Relaxed crystal structures

Ba2TiWO6 (Fm-3m), relaxed in r2SCAN:
{"group": "Fm-3m", "cell": {"a": 8.048}, "sites": [["Ba", "8c", 0.25, 0.25, 0.25], ["Ti", "4a", 0, 0, 0], ["W", "4b", 0.5, 0.5, 0.5], ["O", "24e", 0.2527, 0, 0]]}

Ba2WMoO6 (Fm-3m), relaxed in r2SCAN:
{"group": "Fm-3m", "cell": {"a": 8.142}, "sites": [["Ba", "8c", 0.25, 0.25, 0.25], ["Mo", "4a", 0, 0, 0], ["W", "4b", 0.5, 0.5, 0.5], ["O", "24e", 0.2584, 0, 0]]}

Ba2WMoO6 (Fm-3m), no spin, relaxed in r2SCAN:
{"group": "Fm-3m", "cell": {"a": 8.091}, "sites": [["Ba", "8c", 0.25, 0.25, 0.25], ["Mo", "4a", 0, 0, 0], ["W", "4b", 0.5, 0.5, 0.5], ["O", "24e", 0.2547, 0, 0]]}

Ba2AlWO6 (Fm-3m), relaxed in r2SCAN:
{"group": "Fm-3m", "cell": {"a": 7.936}, "sites": [["Ba", "8c", 0.25, 0.25, 0.25], ["Al", "4a", 0, 0, 0], ["W", "4b", 0.5, 0.5, 0.5], ["O", "24e", 0.2483, 0, 0]]}

Ba2MnTiO6 (Fm-3m), relaxed in r2SCAN:
{"group": "Fm-3m", "cell": {"a": 7.887}, "sites": [["Ba", "8c", 0.25, 0.25, 0.25], ["Ti", "4a", 0, 0, 0], ["Mn", "4b", 0.5, 0.5, 0.5], ["O", "24e", 0.2533, 0, 0]]}

Ba2TiVO6 (Fm-3m), relaxed in r2SCAN:
{"group": "Fm-3m", "cell": {"a": 7.928}, "sites": [["Ba", "8c", 0.25, 0.25, 0.25], ["Ti", "4a", 0, 0, 0], ["V", "4b", 0.5, 0.5, 0.5], ["O", "24e", 0.2526, 0, 0]]}
